Relaxed surfaces of Te6Bi3Sb (R3m)

Miller indices refer to the conventional cell with roughly a = 4.4 Å, c = 62.1 Å. A slab's termination, or an adsorbate's site, needn't be the most stable one. Unless it was free, the lattice is the bulk crystal's, which may come from another functional.

A (11-20) slab (12 Bi, 4 Sb and 24 Te atoms), relaxed in r2SCAN+rVV10 with the first 20 atoms held:
40
Lattice="7.5615 0 0 2.5205 20.9063 0 0 0 21.0084" pbc="T T F"
Bi 6.301 2.048 9.413
Te 1.26 3.773 9.413
Te 3.781 6.769 9.413
Bi 6.301 8.502 9.413
Te 8.822 10.557 9.413
Sb 3.781 12.501 9.413
Te 6.301 14.153 9.413
Te 8.822 17.119 9.413
Bi 3.781 18.847 9.413
Te 6.301 20.898 9.413
Bi 2.52 2.048 11.596
Te 5.041 3.773 11.596
Te 7.561 6.769 11.596
Bi 2.52 8.502 11.596
Te 5.041 10.557 11.596
Sb 7.561 12.501 11.596
Te 2.52 14.153 11.596
Te 5.041 17.119 11.596
Bi 7.561 18.847 11.596
Te 2.52 20.898 11.596
Te 5.084 3.624 7.294
Te 7.509 6.93 7.28
Te 4.996 17.274 7.293
Te 2.541 14.062 7.423
Bi 2.609 2.042 7.486
Bi 2.431 8.5 7.476
Te 5.013 10.581 7.526
Sb 7.666 12.542 7.537
Bi 7.482 18.859 7.488
Te 10.079 20.898 7.474
Bi 6.389 2.042 13.523
Bi 6.212 8.5 13.533
Te 8.793 10.581 13.483
Sb 3.885 12.542 13.472
Bi 3.701 18.859 13.52
Te 6.298 20.898 13.534
Te 6.322 14.062 13.586
Te 1.303 3.624 13.714
Te 3.728 6.93 13.729
Te 8.777 17.274 13.716

A (11-20) slab (12 Bi, 4 Sb and 24 Te atoms), relaxed in r2SCAN+rVV10 with the first 20 atoms held:
40
Lattice="7.5615 0 0 2.5205 20.9063 0 0 0 21.0084" pbc="T T F"
Te 5.084 3.624 6.044
Te 7.509 6.93 6.03
Te 4.996 17.274 6.043
Bi 2.609 2.042 6.236
Bi 2.431 8.5 6.226
Te 2.541 14.062 6.173
Bi 7.482 18.859 6.238
Te 10.079 20.898 6.224
Te 5.013 10.581 6.276
Sb 7.666 12.542 6.287
Bi 6.301 2.048 8.163
Te 1.26 3.773 8.163
Te 3.781 6.769 8.163
Bi 6.301 8.502 8.163
Te 8.822 10.557 8.163
Sb 3.781 12.501 8.163
Te 6.301 14.153 8.163
Te 8.822 17.119 8.163
Bi 3.781 18.847 8.163
Te 6.301 20.898 8.163
Te 7.554 0 10.631
Te 7.431 6.765 10.648
Te 5.062 10.515 10.609
Bi 2.669 2.087 10.735
Te 5.163 3.766 10.682
Bi 2.388 8.427 10.697
Te 4.908 17.147 10.685
Bi 7.413 18.827 10.738
Sb 7.831 12.475 10.797
Te 2.673 14.139 10.833
Bi 6.087 8.5 12.546
Sb 4.117 12.459 12.539
Te 3.773 0.002 12.616
Bi 6.519 2.028 12.56
Te 1.274 10.507 12.614
Bi 3.566 18.895 12.563
Te 6.47 14.062 12.662
Te 1.392 3.653 12.791
Te 3.631 6.885 12.788
Te 8.672 17.287 12.82

A (11-20) slab with CO added as an adsorbate (12 Bi, 1 C, 1 O, 4 Sb and 24 Te atoms), relaxed in r2SCAN+rVV10 with the first 20 atoms held:
42
Lattice="7.5615 0 0 2.5205 20.9063 0 0 0 21.0084" pbc="T T F"
Te 5.084 3.624 6.044
Te 7.509 6.93 6.03
Te 4.996 17.274 6.043
Bi 2.609 2.042 6.236
Bi 2.431 8.5 6.226
Te 2.541 14.062 6.173
Bi 7.482 18.859 6.238
Te 10.079 20.898 6.224
Te 5.013 10.581 6.276
Sb 7.666 12.542 6.287
Bi 6.301 2.048 8.163
Te 1.26 3.773 8.163
Te 3.781 6.769 8.163
Bi 6.301 8.502 8.163
Te 8.822 10.557 8.163
Sb 3.781 12.501 8.163
Te 6.301 14.153 8.163
Te 8.822 17.119 8.163
Bi 3.781 18.847 8.163
Te 6.301 20.898 8.163
Te 7.537 0.012 10.65
Te 5.043 10.508 10.614
Bi 2.663 2.063 10.719
Te 5.147 3.768 10.675
Te 7.409 6.756 10.666
Bi 2.366 8.425 10.69
Te 4.897 17.151 10.696
Bi 7.408 18.823 10.741
Sb 7.817 12.469 10.793
Te 2.656 14.139 10.825
Sb 4.101 12.464 12.535
Te 3.772 -0.001 12.618
Bi 6.5 2.047 12.578
Bi 6.071 8.503 12.557
Te 8.82 10.502 12.612
Bi 3.555 18.901 12.569
Te 6.453 14.067 12.65
Te 1.408 3.643 12.777
Te 3.6 6.893 12.787
Te 8.668 17.279 12.82
C 6.169 4.647 14.473
O 6.404 5.644 14.944

A (11-20) slab (12 Bi, 4 Sb and 24 Te atoms), relaxed in HSE06+D4 with the first 20 atoms held:
40
Lattice="7.5615 0 0 2.5205 20.9063 0 0 0 21.0084" pbc="T T F"
Te 5.084 3.624 6.044
Te 7.509 6.93 6.03
Te 4.996 17.274 6.043
Bi 2.609 2.042 6.236
Bi 2.431 8.5 6.226
Te 2.541 14.062 6.173
Bi 7.482 18.859 6.238
Te 10.079 20.898 6.224
Te 5.013 10.581 6.276
Sb 7.666 12.542 6.287
Bi 6.301 2.048 8.163
Te 1.26 3.773 8.163
Te 3.781 6.769 8.163
Bi 6.301 8.502 8.163
Te 8.822 10.557 8.163
Sb 3.781 12.501 8.163
Te 6.301 14.153 8.163
Te 8.822 17.119 8.163
Bi 3.781 18.847 8.163
Te 6.301 20.898 8.163
Te 5.066 10.525 10.539
Te 7.551 0 10.568
Te 7.443 6.798 10.62
Bi 2.382 8.451 10.619
Bi 2.678 2.067 10.658
Te 5.153 3.738 10.652
Sb 7.843 12.464 10.7
Te 4.91 17.179 10.66
Bi 7.4 18.842 10.661
Te 2.662 14.113 10.793
Te 3.772 0 12.523
Bi 6.519 2.001 12.492
Bi 6.085 8.538 12.476
Te 1.276 10.523 12.512
Sb 4.12 12.432 12.46
Te 6.444 14.046 12.517
Bi 3.557 18.926 12.498
Te 1.374 3.627 12.671
Te 3.651 6.914 12.668
Te 8.688 17.305 12.698

A (11-20) slab with CO added as an adsorbate (12 Bi, 1 C, 1 O, 4 Sb and 24 Te atoms), relaxed in HSE06+D4 with the first 20 atoms held:
42
Lattice="7.5615 0 0 2.5205 20.9063 0 0 0 21.0084" pbc="T T F"
Te 5.084 3.624 6.044
Te 7.509 6.93 6.03
Te 4.996 17.274 6.043
Bi 2.609 2.042 6.236
Bi 2.431 8.5 6.226
Te 2.541 14.062 6.173
Bi 7.482 18.859 6.238
Te 10.079 20.898 6.224
Te 5.013 10.581 6.276
Sb 7.666 12.542 6.287
Bi 6.301 2.048 8.163
Te 1.26 3.773 8.163
Te 3.781 6.769 8.163
Bi 6.301 8.502 8.163
Te 8.822 10.557 8.163
Sb 3.781 12.501 8.163
Te 6.301 14.153 8.163
Te 8.822 17.119 8.163
Bi 3.781 18.847 8.163
Te 6.301 20.898 8.163
Te 5.039 10.523 10.522
Te 7.553 0.018 10.564
Bi 2.683 2.056 10.632
Te 5.146 3.752 10.632
Te 7.415 6.792 10.638
Bi 2.354 8.445 10.605
Sb 7.82 12.459 10.68
Te 4.919 17.19 10.661
Bi 7.411 18.85 10.652
Te 2.635 14.116 10.764
Sb 4.097 12.441 12.435
Te 3.787 0.011 12.521
Bi 6.52 2.029 12.489
Bi 6.055 8.55 12.474
Te 8.818 10.522 12.502
Te 6.425 14.049 12.5
Bi 3.558 18.941 12.489
Te 1.397 3.638 12.645
Te 3.619 6.925 12.668
Te 8.701 17.304 12.687
C 6.164 4.59 14.411
O 6.332 5.6 14.873
